Relaxed point defects in WP3Si (R3m)

Each is one defect in a periodic cell, named by the atoms that it adds and removes. Nearby atoms may have rearranged, and its site needn't be the most stable one. Unless it was free, the lattice is the bulk crystal's, which may come from another functional.

One W vacancy (P54Si18W17, charge -4), loosely relaxed in r2SCAN+rVV10:
89
Lattice="-5.124 -8.875 0 5.124 -8.875 0 1.708 -4.9306 17.7395" pbc="T T T"
P -1.709 -12.779 1.067
P 1.723 -12.775 1.079
P 0.011 -9.878 1.062
P -1.719 -6.903 1.102
P 1.724 -6.897 1.104
P 0.009 -3.916 1.1
P -0.011 -15.729 1.173
P -3.54 -9.794 1.197
P 3.591 -9.753 1.209
W -1.725 -14.701 2.494
W 1.718 -14.716 2.486
W -3.387 -11.859 2.518
W -0.001 -11.826 2.505
W 3.416 -11.842 2.517
W -1.653 -8.915 2.492
W 1.662 -8.901 2.502
W 0.002 -5.905 2.49
P -0.007 -15.892 3.82
P 3.396 -9.836 3.838
P 1.708 -12.804 3.949
P 0.005 -9.878 3.944
P -3.398 -9.844 3.851
P -1.729 -6.922 3.893
P 1.725 -6.911 3.904
P 0.007 -3.95 3.938
P -1.695 -12.803 3.973
Si 0.001 -15.748 6.031
Si -3.389 -9.882 6.065
Si 3.413 -9.87 6.064
Si -1.717 -6.928 6.14
Si 1.712 -6.921 6.147
Si -1.704 -12.832 6.206
Si 1.71 -12.83 6.182
Si 0.004 -9.884 6.174
Si 0.004 -3.966 6.17
P 0.012 -17.74 7.082
P -1.694 -14.827 7.187
P 1.697 -14.819 7.177
P -3.426 -11.822 7.191
P 0.01 -11.844 7.234
P 3.428 -11.817 7.173
P -1.717 -8.893 7.181
P 1.731 -8.893 7.172
P -0.005 -5.945 7.181
P 1.7 -16.787 10.541
P -0.009 -13.828 10.543
P 3.413 -13.828 10.539
P -1.717 -10.872 10.546
P 5.118 -10.873 10.544
P -0.008 -7.905 10.537
P 3.405 -7.907 10.532
P 1.702 -4.947 10.534
P 1.7 -10.87 10.55
Si -0.013 -17.774 11.57
Si -1.719 -14.814 11.575
Si 1.703 -14.814 11.575
Si -3.424 -11.859 11.588
Si -0.01 -11.859 11.584
Si 3.41 -11.861 11.581
Si -1.712 -8.898 11.573
Si 1.699 -8.893 11.576
Si 0.001 -5.935 11.577
P 1.709 -20.72 13.829
P -0.007 -17.748 13.805
P 3.431 -17.747 13.808
P -1.724 -14.777 13.815
P 1.712 -14.777 13.811
P 5.145 -14.773 13.816
P -0.003 -11.829 13.82
P 3.418 -11.832 13.816
P 1.707 -8.862 13.811
W 1.714 -16.757 15.211
W -0.013 -13.806 15.233
W 3.437 -13.804 15.234
W -1.715 -10.837 15.237
W 1.711 -10.834 15.228
W 5.132 -10.84 15.233
W 0.004 -7.859 15.229
W 3.417 -7.863 15.225
W 1.71 -4.931 15.275
P 0.003 -17.731 16.633
P 3.419 -17.728 16.643
P 1.712 -14.792 16.636
P 1.706 -20.682 16.702
P -1.682 -14.8 16.722
P 5.106 -14.794 16.729
P 0.003 -11.83 16.653
P 3.415 -11.83 16.655
P 1.709 -8.857 16.651

One W vacancy (P54Si18W17, charge +1, atomic moments summing to 0.5 μB), relaxed in r2SCAN+rVV10:
89
Lattice="-5.124 -8.875 0 5.124 -8.875 0 1.708 -4.9306 17.7395" pbc="T T T"
P -1.722 -12.796 1.042
P 1.728 -12.783 1.045
P 0.019 -9.849 1.027
P 0.007 -15.741 1.082
P -3.416 -9.838 1.096
P 3.444 -9.829 1.107
P -1.701 -6.886 1.076
P 1.708 -6.886 1.087
P 0.001 -3.925 1.106
W 0.015 -17.706 2.506
W -1.701 -14.755 2.485
W 1.715 -14.752 2.48
W -3.401 -11.807 2.496
W 0.006 -11.807 2.473
W 3.415 -11.799 2.501
W -1.686 -8.869 2.477
W 1.712 -8.869 2.486
W 0.001 -5.903 2.493
P 0.01 -15.733 3.926
P -1.693 -12.792 3.922
P 1.703 -12.79 3.922
P 0.009 -9.857 3.922
P -3.399 -9.835 3.928
P 3.426 -9.832 3.936
P -1.71 -6.894 3.916
P 1.718 -6.891 3.917
P 0.005 -3.925 3.923
Si 0.005 -15.783 6.173
Si -1.703 -12.829 6.168
Si 1.707 -12.831 6.171
Si -3.408 -9.87 6.174
Si 0.002 -9.879 6.171
Si 3.418 -9.872 6.181
Si -1.707 -6.918 6.164
Si 1.711 -6.917 6.165
Si 0.002 -3.956 6.169
P 0.007 -17.755 7.189
P -1.707 -14.8 7.188
P 1.716 -14.801 7.195
P -3.412 -11.842 7.189
P 0.002 -11.846 7.199
P 3.418 -11.846 7.193
P -1.701 -8.884 7.195
P 1.707 -8.884 7.193
P 0.002 -5.928 7.183
P 1.694 -10.886 10.53
P 5.095 -10.869 10.546
P -0.026 -7.916 10.523
P 3.405 -7.918 10.513
P 1.719 -4.922 10.497
P 1.688 -16.817 10.578
P 0.048 -13.855 10.602
P 3.366 -13.857 10.577
P -1.69 -10.849 10.574
Si -1.72 -14.82 11.519
Si -3.422 -11.836 11.54
Si 1.692 -8.904 11.524
Si 0.015 -5.93 11.5
Si -0.045 -17.782 11.598
Si 0.003 -11.868 11.584
Si 3.395 -11.871 11.565
Si -1.708 -8.882 11.623
Si 1.716 -14.887 11.673
P 5.181 -14.755 13.744
P 1.713 -20.668 13.792
P -1.714 -14.789 13.766
P -0.013 -11.869 13.831
P 3.399 -11.872 13.809
P 1.679 -8.895 13.765
P -0.109 -17.753 13.852
P 3.402 -17.619 13.889
P 1.784 -15.058 13.947
W -0.018 -13.888 15.236
W 3.517 -13.853 15.238
W 1.697 -10.853 15.235
W 5.102 -10.856 15.229
W -1.72 -10.793 15.232
W 0.086 -7.786 15.239
W 3.311 -7.85 15.233
W 1.733 -4.892 15.225
P 1.712 -20.67 16.65
P -0.097 -17.748 16.599
P 3.445 -17.644 16.594
P 1.768 -14.951 16.563
P -0.019 -11.864 16.631
P 3.408 -11.863 16.649
P -1.718 -14.773 16.675
P 5.19 -14.743 16.696
P 1.685 -8.889 16.685

One W vacancy (P54Si18W17, charge -3, atomic moments summing to 2 μB), relaxed in r2SCAN+rVV10:
89
Lattice="-5.124 -8.875 0 5.124 -8.875 0 1.708 -4.9306 17.7395" pbc="T T T"
P -1.705 -12.794 1.073
P 1.718 -12.786 1.069
P 0.013 -9.855 1.082
P -1.71 -6.898 1.106
P 1.727 -6.895 1.1
P 0.004 -3.929 1.091
P 0.005 -15.822 1.191
P -3.498 -9.796 1.189
P 3.547 -9.794 1.2
W -1.729 -14.723 2.5
W 1.739 -14.711 2.501
W -3.401 -11.855 2.499
W 0.009 -11.822 2.497
W 3.411 -11.85 2.496
W -1.672 -8.883 2.487
W 1.699 -8.876 2.496
W 0.01 -5.903 2.495
P 0.019 -15.814 3.817
P -3.505 -9.807 3.803
P 3.491 -9.813 3.829
P 0.014 -9.859 3.924
P -1.71 -6.899 3.908
P 1.721 -6.901 3.919
P 0.004 -3.939 3.928
P -1.697 -12.791 3.955
P 1.71 -12.785 3.956
Si 0 -15.783 6.044
Si -3.428 -9.882 6.044
Si 3.4 -9.885 6.06
Si -1.712 -6.923 6.146
Si -1.703 -12.83 6.187
Si 1.704 -12.83 6.188
Si 0.001 -9.882 6.158
Si 1.708 -6.922 6.155
Si -0.005 -3.969 6.164
P -0.008 -17.759 7.097
P -1.739 -8.905 7.144
P -1.687 -14.823 7.165
P 1.688 -14.826 7.165
P -3.428 -11.821 7.167
P 0.001 -11.838 7.225
P 3.423 -11.825 7.181
P 1.722 -8.897 7.168
P -0.004 -5.943 7.189
P 1.701 -16.79 10.549
P -0.007 -13.835 10.549
P 3.409 -13.834 10.547
P -1.717 -10.877 10.548
P 5.118 -10.878 10.546
P -0.009 -7.915 10.543
P 3.407 -7.914 10.541
P 1.703 -4.955 10.542
P 1.702 -10.876 10.553
Si -0.011 -17.78 11.574
Si -1.718 -14.821 11.582
Si 1.702 -14.82 11.584
Si -3.424 -11.864 11.586
Si -0.009 -11.864 11.581
Si 3.412 -11.865 11.583
Si -1.714 -8.905 11.578
Si 1.7 -8.901 11.577
Si -0.003 -5.945 11.578
P 1.711 -20.714 13.825
P -0.006 -17.748 13.811
P 3.427 -17.748 13.815
P -1.716 -14.775 13.822
P 1.714 -14.769 13.821
P 5.141 -14.775 13.818
P -0.002 -11.828 13.818
P 3.423 -11.831 13.821
P 1.71 -8.86 13.814
W 1.71 -16.752 15.219
W -0.01 -13.793 15.244
W 3.441 -13.799 15.245
W -1.711 -10.844 15.244
W 1.71 -10.832 15.23
W 5.136 -10.841 15.242
W 0.008 -7.861 15.236
W 3.419 -7.865 15.237
W 1.71 -4.922 15.265
P 0.011 -17.731 16.643
P 3.412 -17.729 16.641
P 1.711 -20.688 16.715
P -1.698 -14.785 16.715
P 1.714 -14.786 16.651
P 5.126 -14.787 16.722
P 0.004 -11.822 16.664
P 3.419 -11.823 16.661
P 1.711 -8.862 16.653

One Si vacancy (P54Si17W18, charge -2), loosely relaxed in r2SCAN+rVV10:
89
Lattice="-5.124 -8.875 0 5.124 -8.875 0 1.708 -4.9306 17.7395" pbc="T T T"
P 0.008 -15.733 1.132
P -1.682 -12.787 1.103
P 1.753 -12.802 1.093
P -3.405 -9.829 1.111
P 0.025 -9.812 1.103
P 3.443 -9.834 1.102
P -1.691 -6.868 1.098
P 1.746 -6.86 1.12
P 0.042 -3.925 1.126
W 0.01 -17.718 2.516
W 1.74 -14.756 2.514
W -1.693 -14.725 2.549
W -3.363 -11.796 2.523
W 0.038 -11.806 2.468
W 3.442 -11.805 2.505
W -1.698 -8.829 2.5
W 1.744 -8.833 2.507
W 0.022 -5.907 2.517
P 1.733 -12.784 3.944
P 0.022 -9.841 3.899
P 0.034 -3.928 3.938
P 0.016 -15.741 3.968
P -1.633 -12.722 3.987
P -3.401 -9.821 3.951
P 3.433 -9.844 3.956
P -1.697 -6.877 3.968
P 1.726 -6.888 3.981
Si -0.165 -10.2 6.114
Si -0.084 -15.749 6.249
Si 1.502 -12.641 6.209
P -1.257 -12.394 6.176
Si -3.437 -9.891 6.207
Si 3.392 -9.916 6.213
Si -1.761 -6.883 6.226
Si 0.07 -3.992 6.183
Si 1.712 -7.023 6.255
P -3.271 -11.907 7.086
P 3.442 -11.905 7.145
P 1.561 -9.08 7.131
P -0.031 -17.759 7.184
P -1.791 -14.787 7.208
P 1.638 -14.696 7.175
P -1.714 -8.912 7.169
P 0.001 -5.963 7.199
P 1.727 -16.781 10.548
P 0.02 -13.814 10.545
P 3.441 -13.824 10.547
P 1.727 -10.867 10.547
P 5.146 -10.86 10.544
P 0.023 -7.902 10.549
P 3.44 -7.905 10.531
P 1.724 -4.946 10.54
P -1.679 -10.864 10.551
Si 0.015 -17.766 11.578
Si -1.69 -14.81 11.566
Si 1.729 -14.808 11.57
Si -3.396 -11.852 11.569
Si 0.024 -11.851 11.589
Si 3.44 -11.852 11.571
Si -1.686 -8.89 11.574
Si 1.736 -8.893 11.568
Si 0.023 -5.933 11.582
P 1.735 -20.685 13.812
P 0.027 -17.725 13.825
P 3.446 -17.727 13.818
P -1.682 -14.77 13.813
P 1.736 -14.766 13.813
P 5.153 -14.766 13.826
P 0.029 -11.808 13.829
P 3.446 -11.807 13.814
P 1.74 -8.853 13.812
W 1.741 -16.73 15.246
W 0.027 -13.784 15.245
W 3.44 -13.77 15.248
W -1.69 -10.821 15.248
W 1.746 -10.813 15.249
W 5.155 -10.827 15.246
W 0.037 -7.869 15.246
W 3.437 -7.861 15.249
W 1.742 -4.896 15.249
P 1.73 -20.679 16.684
P 0.027 -17.725 16.661
P 3.449 -17.725 16.661
P -1.683 -14.765 16.672
P 1.735 -14.758 16.667
P 5.153 -14.764 16.662
P 0.026 -11.806 16.66
P 3.449 -11.803 16.677
P 1.739 -8.85 16.681

One P vacancy (P53Si18W18, charge -1), relaxed in r2SCAN+rVV10:
89
Lattice="-5.124 -8.875 0 5.124 -8.875 0 1.708 -4.9306 17.7395" pbc="T T T"
P 0.001 -15.767 1.08
P -1.711 -12.814 1.092
P 1.715 -12.815 1.089
P -3.415 -9.851 1.077
P 0.001 -9.853 1.085
P 3.416 -9.852 1.081
P -1.706 -6.901 1.076
P 1.709 -6.901 1.073
P 0.001 -3.938 1.082
W 0.002 -17.74 2.499
W -1.71 -14.788 2.501
W 1.712 -14.785 2.502
W -3.418 -11.822 2.502
W 0.004 -11.826 2.504
W 3.419 -11.825 2.504
W -1.708 -8.867 2.502
W 1.71 -8.865 2.503
W 0.003 -5.913 2.497
P 0 -15.772 3.929
P -1.709 -12.815 3.931
P 1.711 -12.817 3.937
P -3.417 -9.854 3.931
P 0 -9.855 3.934
P 3.419 -9.854 3.934
P -1.704 -6.898 3.93
P 1.707 -6.899 3.932
P 0.001 -3.942 3.932
Si -0.008 -15.804 6.172
Si -1.715 -12.847 6.175
Si 1.704 -12.848 6.185
Si -3.422 -9.888 6.174
Si -0.006 -9.89 6.18
Si 3.412 -9.89 6.18
Si -1.71 -6.929 6.172
Si 1.702 -6.93 6.175
Si -0.004 -3.972 6.176
P -0.003 -17.771 7.203
P -1.713 -14.816 7.202
P 1.704 -14.824 7.202
P -3.421 -11.856 7.202
P -0.008 -11.86 7.207
P 3.414 -11.859 7.208
P -1.716 -8.896 7.2
P 1.703 -8.9 7.202
P -0.004 -5.942 7.203
P 1.702 -10.876 10.525
P 0.058 -7.87 10.541
P 3.355 -7.874 10.544
P 1.711 -4.822 10.524
P 0.073 -13.957 10.569
P 3.335 -13.945 10.58
P -1.748 -10.67 10.582
P 5.133 -10.693 10.588
Si 1.729 -15.426 11.544
Si -1.742 -14.764 11.524
Si -0.014 -11.872 11.518
Si 3.41 -11.879 11.525
Si 0.034 -5.882 11.52
Si 0.061 -17.467 11.574
Si -3.424 -11.728 11.552
Si 1.706 -8.914 11.568
Si -1.772 -8.555 11.587
P 1.709 -20.679 13.8
P -0.004 -17.733 13.817
P 3.423 -17.727 13.822
P 1.711 -14.878 13.771
P -1.72 -14.785 13.785
P 5.143 -14.784 13.78
P 0.004 -11.841 13.778
P 3.414 -11.842 13.784
P 1.711 -8.873 13.809
W 0.014 -13.822 15.209
W 3.411 -13.827 15.209
W 1.707 -10.853 15.227
W -1.691 -10.838 15.231
W 5.114 -10.835 15.233
W 0.01 -7.868 15.242
W 3.416 -7.875 15.242
W 1.709 -4.905 15.231
W 1.708 -16.771 15.278
P 1.71 -20.686 16.64
P -1.706 -14.772 16.635
P 1.711 -14.794 16.647
P 5.128 -14.772 16.64
P 3.413 -11.851 16.629
P 0.006 -11.849 16.633
P 1.711 -8.878 16.643
P -0.017 -17.751 16.66
P 3.437 -17.75 16.655

One P vacancy (P53Si18W18, charge -3), loosely relaxed in r2SCAN+rVV10:
89
Lattice="-5.124 -8.875 0 5.124 -8.875 0 1.708 -4.9306 17.7395" pbc="T T T"
P 0.023 -15.753 1.031
P -1.682 -12.795 1.037
P 1.747 -12.8 1.05
P -3.393 -9.84 1.033
P 1.737 -6.87 1.031
P 0.034 -3.923 1.025
P 0.028 -9.823 1.051
P 3.443 -9.835 1.053
P -1.681 -6.879 1.061
W 0.032 -17.721 2.469
W -1.68 -14.772 2.467
W 1.725 -14.767 2.474
W -3.395 -11.809 2.467
W 0.034 -11.804 2.466
W 3.454 -11.816 2.471
W -1.686 -8.859 2.474
W 1.733 -8.837 2.474
W 0.039 -5.883 2.472
P 0.021 -15.757 3.902
P -1.679 -12.797 3.886
P 1.737 -12.799 3.9
P -3.394 -9.845 3.901
P 0.027 -9.839 3.903
P 3.445 -9.839 3.898
P -1.68 -6.881 3.89
P 1.738 -6.875 3.905
P 0.032 -3.922 3.908
Si 0.013 -15.799 6.143
Si -1.692 -12.837 6.131
Si 1.734 -12.836 6.146
Si -3.402 -9.885 6.145
Si 0.025 -9.879 6.148
Si -1.687 -6.922 6.132
Si 3.436 -9.881 6.151
Si 1.73 -6.922 6.151
Si 0.021 -3.962 6.155
P 0.02 -17.766 7.185
P -1.687 -14.803 7.178
P 1.728 -14.814 7.165
P -3.391 -11.852 7.185
P 0.016 -11.854 7.168
P 3.437 -11.849 7.19
P -1.693 -8.89 7.166
P 1.73 -8.891 7.186
P 0.016 -5.937 7.175
P -0.064 -13.884 10.54
P -1.793 -10.864 10.544
P 1.669 -10.899 10.512
P 5.072 -10.822 10.494
P 3.427 -7.996 10.544
P 1.634 -4.997 10.522
P 3.259 -13.97 10.561
P -0.166 -7.988 10.58
P 0.935 -17.193 11.342
Si 3.429 -11.897 11.446
Si -1.802 -14.922 11.481
Si -3.556 -11.876 11.459
Si -0.053 -11.877 11.494
Si 1.699 -8.894 11.483
Si -0.082 -5.993 11.504
Si 1.548 -15.001 11.618
Si -1.949 -8.892 11.601
Si 0.188 -17.63 13.573
P 1.726 -20.684 13.734
P -1.692 -14.763 13.74
P 0.011 -11.814 13.744
P 3.447 -11.799 13.729
P 1.749 -8.851 13.748
P 3.447 -17.73 13.83
P 5.13 -14.775 13.758
P 1.726 -14.749 13.837
W 0.001 -13.745 15.217
W 3.455 -13.745 15.214
W -1.67 -10.847 15.214
W 1.725 -10.83 15.185
W 5.168 -10.771 15.153
W 0.051 -7.857 15.215
W 3.496 -7.858 15.158
W 1.719 -4.906 15.191
W 1.773 -16.708 15.279
P 1.712 -20.675 16.583
P 0.046 -17.709 16.579
P 3.481 -17.75 16.618
P -1.694 -14.776 16.59
P 5.152 -14.761 16.61
P 1.731 -14.708 16.619
P 0.03 -11.799 16.624
P 3.462 -11.763 16.583
P 1.776 -8.854 16.576

One P vacancy (P53Si18W18, charge -2, atomic moments summing to 0.7 μB), loosely relaxed in r2SCAN+rVV10:
89
Lattice="-5.124 -8.875 0 5.124 -8.875 0 1.708 -4.9306 17.7395" pbc="T T T"
P 0.024 -15.78 1.037
P -1.683 -12.821 1.044
P 1.737 -12.819 1.039
P -3.39 -9.874 1.015
P 0.022 -9.864 1.028
P 1.735 -6.897 1.028
P 0.034 -3.943 1.017
P 3.442 -9.865 1.067
P -1.684 -6.904 1.069
W 0.043 -17.749 2.462
W -1.684 -14.803 2.464
W 1.718 -14.784 2.47
W -3.401 -11.829 2.461
W 0.036 -11.827 2.464
W 3.448 -11.849 2.466
W -1.687 -8.897 2.461
W 1.719 -8.865 2.463
W 0.043 -5.906 2.464
P 0.021 -15.786 3.902
P -1.683 -12.822 3.879
P 1.734 -12.821 3.902
P -3.391 -9.87 3.897
P 0.023 -9.865 3.897
P 3.441 -9.863 3.883
P -1.682 -6.909 3.877
P 1.733 -6.905 3.902
P 0.029 -3.948 3.898
Si 0.009 -15.82 6.147
Si -1.694 -12.858 6.126
Si 1.724 -12.856 6.149
Si -3.406 -9.896 6.138
Si 0.017 -9.895 6.14
Si 3.432 -9.894 6.134
Si -1.693 -6.94 6.121
Si 1.724 -6.94 6.147
Si 0.014 -3.981 6.139
P 0.014 -17.789 7.181
P -1.694 -14.82 7.174
P 1.726 -14.834 7.165
P -3.399 -11.868 7.163
P 0.008 -11.868 7.164
P 3.435 -11.862 7.17
P -1.696 -8.904 7.16
P 1.726 -8.911 7.174
P 0.008 -5.952 7.163
P -0.065 -13.777 10.531
P 3.328 -13.826 10.54
P -1.821 -10.783 10.541
P 1.674 -10.837 10.531
P -0.117 -7.895 10.537
P 3.433 -7.889 10.496
P 1.608 -4.846 10.501
P 5.019 -10.45 11.131
P 1.114 -16.943 11.207
Si -1.808 -14.819 11.453
Si -0.077 -11.782 11.499
Si 1.717 -8.813 11.461
Si -0.053 -5.918 11.504
Si 1.6 -14.811 11.596
Si -3.531 -11.771 11.581
Si 3.365 -11.839 11.584
Si -1.877 -8.804 11.572
Si 0.098 -17.79 13.29
P -1.698 -14.788 13.733
P 0.004 -11.821 13.744
P 1.732 -8.875 13.73
P 1.753 -20.725 13.81
P 3.462 -17.764 13.804
P 1.735 -14.787 13.835
P 5.131 -14.784 13.752
P 3.43 -11.844 13.828
W 3.523 -7.935 15.096
W 1.712 -16.822 15.198
W 0.002 -13.773 15.202
W 3.46 -13.811 15.233
W -1.657 -10.859 15.227
W 1.697 -10.84 15.201
W 5.188 -10.787 15.187
W 0.047 -7.858 15.205
W 1.714 -4.959 15.205
P 1.725 -20.72 16.6
P 0.031 -17.751 16.594
P 3.456 -17.74 16.602
P -1.678 -14.846 16.562
P 1.718 -14.815 16.585
P 5.154 -14.799 16.639
P 0.026 -11.833 16.64
P 3.458 -11.802 16.585
P 1.783 -8.856 16.564

One interstitial W atom (P54Si18W19, charge +2, atomic moments summing to 1.7 μB), relaxed in r2SCAN+rVV10:
91
Lattice="-5.124 -8.875 0 5.124 -8.875 0 1.708 -4.9306 17.7395" pbc="T T T"
P -0.011 -15.767 1.078
P -1.707 -12.808 1.105
P 1.712 -12.792 1.083
P -3.419 -9.858 1.08
P 0.014 -9.853 1.083
P 3.422 -9.843 1.12
P -1.7 -6.884 1.095
P 1.726 -6.89 1.068
P 0.01 -3.919 1.073
W 0.027 -17.724 2.518
W -1.707 -14.798 2.516
W 1.677 -14.759 2.491
W -3.429 -11.812 2.517
W 0.021 -11.809 2.518
W 3.424 -11.837 2.517
W -1.703 -8.897 2.49
W 1.694 -8.844 2.517
W 0.048 -5.882 2.488
P -1.699 -6.886 3.807
P -1.705 -12.809 3.924
P 3.42 -9.847 3.93
P 0.008 -15.76 3.958
P 1.714 -12.815 3.955
P -3.4 -9.848 3.96
P -0.005 -9.845 3.958
P 1.707 -6.885 3.962
P 0.004 -3.941 3.957
Si -1.717 -6.938 5.999
Si -0.029 -15.839 6.206
Si -1.709 -12.845 6.164
Si 1.714 -12.809 6.208
Si -3.444 -9.881 6.212
Si 0.028 -9.885 6.213
Si 3.413 -9.894 6.186
Si 1.733 -6.967 6.208
Si -0.012 -3.933 6.209
P 1.758 -14.852 7.147
P -0.056 -5.979 7.144
P -1.709 -14.799 7.235
P -3.399 -11.86 7.226
P -0.019 -11.861 7.226
P -1.706 -8.823 7.192
P -0.021 -17.787 7.252
P 3.413 -11.845 7.252
P 1.726 -8.913 7.257
W -1.711 -6.947 8.773
P -0.007 -13.834 10.521
P -1.717 -10.862 10.52
P 1.678 -10.891 10.465
P 5.141 -10.894 10.463
P 3.406 -7.886 10.46
P 1.701 -4.956 10.523
P 1.774 -16.735 10.576
P 3.408 -13.925 10.563
P -0.077 -7.862 10.574
Si -0.031 -17.794 11.467
Si -0.013 -11.861 11.549
Si 3.408 -11.847 11.475
Si 1.724 -8.92 11.476
Si -1.715 -14.818 11.556
Si 1.663 -14.785 11.639
Si -3.419 -11.861 11.554
Si -1.713 -8.941 11.632
Si 0.03 -5.912 11.636
P 0.019 -17.729 13.741
P 1.72 -20.7 13.797
P 3.42 -17.74 13.845
P -1.705 -14.77 13.8
P 1.701 -14.768 13.85
P 5.14 -14.766 13.845
P -0.009 -11.824 13.79
P 3.418 -11.836 13.752
P 1.695 -8.853 13.752
W 1.692 -16.755 15.234
W -0.007 -13.778 15.243
W 3.427 -13.777 15.237
W -1.701 -10.838 15.239
W 1.711 -10.829 15.198
W 5.122 -10.819 15.196
W 0.017 -7.867 15.236
W 3.428 -7.886 15.197
W 1.718 -4.91 15.245
P 1.696 -20.681 16.642
P -0.009 -17.742 16.649
P 3.418 -17.73 16.647
P -1.705 -14.798 16.644
P 1.71 -14.775 16.649
P 3.421 -11.8 16.626
P 1.724 -8.865 16.629
P 5.132 -14.77 16.671
P 0.013 -11.806 16.654

One interstitial W atom (P54Si18W19, charge +4), relaxed in r2SCAN+rVV10:
91
Lattice="-5.124 -8.875 0 5.124 -8.875 0 1.708 -4.9306 17.7395" pbc="T T T"
P -0.011 -15.779 1.08
P -1.719 -12.808 1.087
P 1.725 -12.788 1.088
P -3.406 -9.854 1.091
P 0.013 -9.862 1.092
P 3.414 -9.846 1.108
P -1.708 -6.881 1.092
P 1.741 -6.888 1.068
P 0.016 -3.927 1.073
W 0.018 -17.738 2.521
W -1.697 -14.784 2.515
W 1.673 -14.758 2.497
W -3.423 -11.813 2.523
W 0.006 -11.829 2.52
W 3.437 -11.83 2.527
W -1.695 -8.878 2.512
W 1.7 -8.848 2.519
W 0.048 -5.891 2.489
P -1.704 -6.863 3.819
P -1.712 -12.814 3.946
P 3.414 -9.849 3.95
P 0.004 -15.774 3.964
P 1.719 -12.816 3.957
P 0.003 -9.86 3.96
P -3.404 -9.85 3.971
P 1.719 -6.886 3.963
P 0.01 -3.953 3.966
Si -1.714 -6.963 6.033
Si -0.034 -15.854 6.213
Si -1.711 -12.847 6.188
Si 1.715 -12.812 6.227
Si -3.447 -9.89 6.233
Si 0.031 -9.89 6.226
Si 3.412 -9.904 6.211
Si 1.725 -6.979 6.209
Si -0.01 -3.942 6.235
P 1.745 -14.858 7.178
P -1.715 -14.806 7.244
P -3.402 -11.863 7.246
P -0.018 -11.864 7.239
P -1.706 -8.839 7.207
P -0.038 -5.981 7.193
P -0.021 -17.794 7.266
P 3.414 -11.856 7.275
P 1.723 -8.917 7.266
W -1.698 -6.924 8.72
P 3.407 -7.875 10.449
P 3.404 -13.926 10.541
P -0.009 -13.82 10.513
P 1.677 -10.885 10.451
P 5.142 -10.882 10.454
P -1.716 -10.846 10.497
P 1.699 -4.945 10.51
P 1.774 -16.717 10.555
P -0.079 -7.849 10.557
Si -0.029 -17.783 11.449
Si -1.718 -14.806 11.537
Si -3.414 -11.849 11.532
Si -0.016 -11.846 11.533
Si 3.409 -11.843 11.45
Si 1.725 -8.915 11.455
Si 1.659 -14.775 11.625
Si -1.718 -8.924 11.609
Si 0.028 -5.898 11.623
P 0.011 -17.725 13.734
P 3.422 -11.836 13.737
P 1.696 -8.867 13.74
P 1.726 -20.71 13.782
P 3.425 -17.732 13.83
P -1.698 -14.761 13.786
P 1.694 -14.78 13.839
P 5.13 -14.761 13.841
P -0.017 -11.822 13.782
W 1.693 -16.762 15.235
W -0.002 -13.774 15.242
W 3.408 -13.769 15.235
W -1.709 -10.83 15.236
W 1.712 -10.84 15.199
W 5.132 -10.826 15.189
W 0.027 -7.869 15.231
W 3.414 -7.872 15.193
W 1.727 -4.915 15.245
P 1.699 -20.691 16.645
P -0.023 -17.742 16.639
P 3.43 -17.725 16.649
P 3.433 -11.795 16.628
P 1.727 -8.878 16.63
P -1.693 -14.788 16.654
P 1.706 -14.788 16.655
P 5.12 -14.768 16.662
P -0.001 -11.804 16.655

One interstitial W atom (P54Si18W19, charge +6), loosely relaxed in r2SCAN+rVV10:
91
Lattice="-5.124 -8.875 0 5.124 -8.875 0 1.708 -4.9306 17.7395" pbc="T T T"
P 0.008 -15.544 1.094
P -1.725 -12.805 1.102
P 1.73 -12.804 1.103
P -3.271 -9.912 1.124
P 0.003 -9.839 1.104
P -1.685 -6.879 1.091
P 1.687 -6.876 1.091
P 0.004 -3.97 1.099
P 3.289 -9.908 1.15
W -1.74 -14.778 2.54
W 1.75 -14.779 2.544
W -3.437 -11.83 2.537
W 0.005 -11.812 2.51
W 3.446 -11.832 2.539
W -1.695 -8.828 2.544
W 1.701 -8.826 2.545
W 0.001 -5.922 2.532
W 0.007 -17.751 2.664
P 0.004 -15.755 3.997
P -1.706 -12.802 3.97
P 1.714 -12.802 3.972
P -3.393 -9.858 4.015
P 0.003 -9.851 3.98
P 3.399 -9.858 4.015
P -1.693 -6.889 4.016
P 1.699 -6.884 4.013
P 0.005 -3.962 3.994
Si -1.71 -12.834 6.243
Si 1.708 -12.834 6.245
Si -0.001 -15.8 6.272
Si -3.423 -9.877 6.283
Si -0.001 -9.877 6.252
Si 3.42 -9.876 6.285
Si -1.705 -6.922 6.281
Si 1.703 -6.922 6.279
Si 0 -3.964 6.264
P -0.002 -11.85 7.247
P 0 -17.761 7.29
P -1.706 -14.799 7.257
P 1.705 -14.8 7.26
P -3.412 -11.854 7.262
P 3.413 -11.855 7.263
P -1.704 -8.895 7.273
P 1.701 -8.894 7.273
P 0 -5.928 7.281
P 1.7 -4.948 10.443
P 1.701 -16.787 10.483
P -0.002 -13.833 10.459
P 3.4 -13.833 10.461
P -1.719 -10.863 10.473
P 1.701 -10.866 10.452
P 5.117 -10.865 10.474
P -0.013 -7.921 10.467
P 3.41 -7.92 10.467
Si -1.721 -14.816 11.445
Si -0.004 -5.941 11.445
Si -0.008 -17.773 11.486
Si 1.699 -14.816 11.483
Si -3.424 -11.863 11.463
Si -0.004 -11.859 11.453
Si 3.404 -11.86 11.457
Si -1.716 -8.898 11.489
Si 1.699 -8.902 11.468
P 1.71 -20.698 13.74
P -1.683 -14.797 13.712
P 5.102 -14.798 13.712
P 0.013 -11.822 13.717
P 3.406 -11.819 13.722
P 1.711 -8.897 13.738
P 0.002 -17.738 13.76
P 3.42 -17.738 13.76
P 1.71 -14.785 13.752
W 1.713 -4.952 15.063
W 1.712 -16.746 15.221
W 0.01 -13.764 15.187
W 3.41 -13.763 15.188
W 1.708 -10.856 15.2
W -1.668 -10.839 15.19
W 5.092 -10.837 15.193
W 0.029 -7.89 15.193
W 3.394 -7.89 15.193
P 1.716 -20.478 16.643
P -0.018 -17.737 16.63
P 3.437 -17.737 16.629
P -1.564 -14.85 16.608
P 1.709 -14.772 16.627
P 4.996 -14.846 16.587
P 0.021 -11.813 16.641
P 3.395 -11.81 16.639
P 1.711 -8.903 16.634
W 1.706 -22.641 17.732
